Relaxed point defects in PrMgSi2 (I41/amd)

Each is one defect in a periodic cell, named by the atoms that it adds and removes. Nearby atoms may have rearranged, and its site needn't be the most stable one. Unless it was free, the lattice is the bulk crystal's, which may come from another functional.

One Pr vacancy (Mg20Pr19Si40), relaxed in r2SCAN:
79
Lattice="8.5789 -4.2894 0 4.2894 8.5789 0 10.7236 15.013 18.3657" pbc="T T T"
Si 4.291 -1.073 0.519
Si 8.578 -1.072 0.516
Si 4.286 3.216 0.522
Si 8.582 3.216 0.521
Si 4.294 7.508 0.52
Pr 6.433 1.072 1.75
Pr 2.142 1.073 1.757
Pr 10.723 1.073 1.752
Pr 6.431 5.359 1.755
Pr 10.723 5.362 1.754
Si 8.577 -1.071 2.833
Si 4.288 3.216 2.838
Si 8.578 3.217 2.838
Si 4.287 7.507 2.836
Si 8.578 7.506 2.836
Mg 8.578 1.076 4.586
Mg 6.431 3.217 4.596
Mg 10.724 3.214 4.596
Mg 4.287 5.359 4.587
Mg 8.579 5.362 4.592
Mg 12.867 5.363 4.594
Mg 6.429 7.504 4.597
Mg 10.723 7.51 4.596
Mg 15.008 7.511 4.595
Mg 8.572 9.653 4.592
Si 8.578 3.214 6.36
Si 12.865 3.201 6.355
Si 8.576 7.508 6.361
Si 12.865 7.524 6.355
Si 8.574 11.802 6.359
Pr 6.443 5.357 7.433
Pr 10.728 5.363 7.425
Pr 6.42 9.653 7.425
Pr 10.707 9.659 7.434
Pr 15.01 9.651 7.429
Si 12.878 3.261 8.663
Si 8.576 7.502 8.676
Si 12.857 7.457 8.665
Si 8.545 11.809 8.675
Si 12.903 11.779 8.675
Si 10.734 7.463 9.736
Si 14.969 7.457 9.738
Si 10.725 11.799 9.711
Si 15.056 11.848 9.739
Si 10.71 16.136 9.737
Pr 12.869 9.648 10.957
Pr 8.58 9.657 10.956
Pr 17.163 9.651 10.954
Pr 12.875 13.932 10.958
Si 15.047 7.531 12.031
Si 10.726 11.793 12.025
Si 14.986 11.768 12.031
Si 10.756 16.058 12.031
Si 14.988 16.107 12.029
Mg 17.161 11.832 13.705
Mg 15.046 13.939 13.714
Mg 19.275 13.941 13.712
Mg 17.161 16.046 13.705
Mg 15.014 9.65 13.768
Mg 8.579 11.796 13.771
Mg 12.874 11.794 13.771
Mg 10.725 13.945 13.773
Mg 12.871 16.086 13.761
Mg 15.018 18.224 13.773
Si 15.029 11.806 15.522
Si 19.297 11.812 15.521
Si 15.022 16.071 15.522
Si 19.291 16.076 15.52
Si 15.016 20.376 15.527
Pr 12.876 13.944 16.607
Pr 17.16 13.942 16.593
Pr 12.865 18.23 16.608
Pr 17.16 18.227 16.606
Pr 21.452 18.233 16.609
Si 19.3 11.796 17.833
Si 15.016 16.087 17.834
Si 19.308 16.087 17.832
Si 15.011 20.376 17.84
Si 19.292 20.375 17.834

One Mg vacancy (Mg19Pr20Si40), relaxed in r2SCAN:
79
Lattice="8.5789 -4.2894 0 4.2894 8.5789 0 10.7236 15.013 18.3657" pbc="T T T"
Si 4.291 -1.074 0.534
Si 8.588 -1.058 0.524
Si 4.297 3.213 0.534
Si 8.575 3.218 0.533
Si 4.283 7.491 0.525
Pr 2.134 1.069 1.743
Pr 10.729 5.364 1.743
Pr 6.442 1.059 1.759
Pr 10.721 1.071 1.761
Pr 6.421 5.373 1.758
Si 8.581 -1.115 2.823
Si 4.276 3.212 2.849
Si 8.589 3.221 2.848
Si 4.284 7.547 2.823
Si 8.577 7.507 2.847
Mg 8.629 1.056 4.588
Mg 6.432 3.217 4.587
Mg 10.795 3.408 4.587
Mg 4.235 5.38 4.587
Mg 8.51 5.391 4.591
Mg 10.809 7.336 4.589
Mg 14.934 7.313 4.587
Mg 6.344 7.678 4.588
Mg 8.643 9.624 4.591
Si 8.587 3.224 6.334
Si 8.576 7.509 6.34
Si 8.565 11.793 6.334
Si 12.861 3.268 6.354
Si 12.869 7.462 6.355
Pr 6.416 5.37 7.421
Pr 10.733 5.365 7.441
Pr 6.417 9.65 7.441
Pr 10.732 9.645 7.42
Pr 15.008 9.651 7.415
Si 8.58 11.782 8.647
Si 12.868 11.799 8.648
Si 12.867 3.188 8.656
Si 8.579 7.499 8.651
Si 12.869 7.529 8.657
Si 10.725 7.512 9.711
Si 15.011 7.514 9.707
Si 10.723 11.802 9.703
Si 15.015 11.796 9.709
Si 10.721 16.09 9.709
Pr 8.585 9.65 10.943
Pr 17.163 9.644 10.948
Pr 12.872 9.657 10.949
Pr 12.871 13.94 10.942
Pr 17.163 13.94 10.945
Si 15.017 7.505 12.021
Si 10.726 11.793 12.018
Si 15.015 11.795 12.023
Si 10.727 16.082 12.023
Si 15.016 16.085 12.024
Mg 15.015 9.651 13.779
Mg 8.582 11.796 13.775
Mg 12.871 11.795 13.777
Mg 17.16 11.796 13.779
Mg 10.727 13.94 13.778
Mg 15.016 13.94 13.78
Mg 19.305 13.939 13.777
Mg 12.871 16.085 13.779
Mg 17.16 16.087 13.778
Mg 15.015 18.23 13.778
Si 15.013 11.797 15.531
Si 19.304 11.796 15.528
Si 15.016 16.087 15.532
Si 19.305 16.089 15.524
Si 15.014 20.372 15.523
Pr 12.87 13.94 16.612
Pr 17.162 13.942 16.613
Pr 12.871 18.23 16.61
Pr 17.16 18.231 16.612
Pr 21.449 18.231 16.61
Si 19.3 11.797 17.841
Si 15.009 16.083 17.847
Si 19.303 16.094 17.836
Si 15.009 20.367 17.836
Si 19.303 20.377 17.847

One Si vacancy (Mg20Pr20Si39), relaxed in r2SCAN:
79
Lattice="8.5789 -4.2894 0 4.2894 8.5789 0 10.7236 15.013 18.3657" pbc="T T T"
Si 4.297 -1.073 0.53
Si 8.584 -1.072 0.517
Si 4.291 3.214 0.537
Si 8.579 3.218 0.521
Si 4.297 7.505 0.521
Pr 2.144 1.07 1.763
Pr 6.43 1.069 1.767
Pr 10.718 1.072 1.754
Pr 6.433 5.361 1.756
Pr 10.724 5.361 1.758
Si 8.577 -1.073 2.832
Si 8.577 3.218 2.837
Si 4.287 7.507 2.837
Si 8.577 7.5 2.843
Si 4.285 3.219 2.85
Mg 8.576 1.064 4.595
Mg 6.431 3.213 4.597
Mg 10.719 3.223 4.594
Mg 4.286 5.363 4.597
Mg 8.574 5.37 4.599
Mg 12.868 5.372 4.596
Mg 6.431 7.505 4.591
Mg 10.72 7.504 4.611
Mg 15.007 7.508 4.59
Mg 8.571 9.641 4.6
Si 8.575 3.216 6.35
Si 12.865 3.222 6.348
Si 8.572 11.795 6.35
Si 8.553 7.503 6.365
Si 12.882 7.512 6.362
Pr 6.443 5.361 7.424
Pr 10.72 5.369 7.404
Pr 10.716 9.646 7.406
Pr 6.432 9.652 7.419
Pr 14.997 9.655 7.424
Si 12.909 3.213 8.659
Si 8.706 7.507 8.702
Si 12.742 7.504 8.701
Si 8.539 11.79 8.661
Si 12.868 11.793 8.66
Si 6.495 7.516 9.696
Si 14.952 7.505 9.696
Si 10.703 11.754 9.706
Si 15.034 11.844 9.703
Pr 8.579 9.646 10.949
Pr 17.158 9.65 10.94
Pr 17.16 13.942 10.949
Pr 12.867 9.654 10.954
Pr 12.878 13.938 10.952
Si 15.017 16.083 11.884
Si 15.025 7.502 12.012
Si 10.735 11.807 12.021
Si 15.009 11.784 12.018
Si 10.719 16.088 12.011
Mg 15.015 13.987 13.74
Mg 12.911 16.092 13.745
Mg 17.121 16.083 13.744
Mg 15.02 18.184 13.74
Mg 15.009 9.642 13.778
Mg 8.59 11.788 13.775
Mg 12.872 11.796 13.78
Mg 17.155 11.802 13.776
Mg 10.734 13.95 13.778
Mg 19.306 13.941 13.778
Si 15.017 11.808 15.524
Si 19.315 11.796 15.524
Si 15.016 16.087 15.546
Si 19.297 16.088 15.523
Si 15.017 20.363 15.526
Pr 12.881 13.948 16.615
Pr 17.152 13.947 16.61
Pr 12.879 18.227 16.612
Pr 17.151 18.225 16.613
Pr 21.451 18.23 16.611
Si 19.299 11.798 17.84
Si 19.295 16.086 17.84
Si 15.008 20.372 17.842
Si 19.303 20.378 17.841
Si 15.014 16.086 17.865
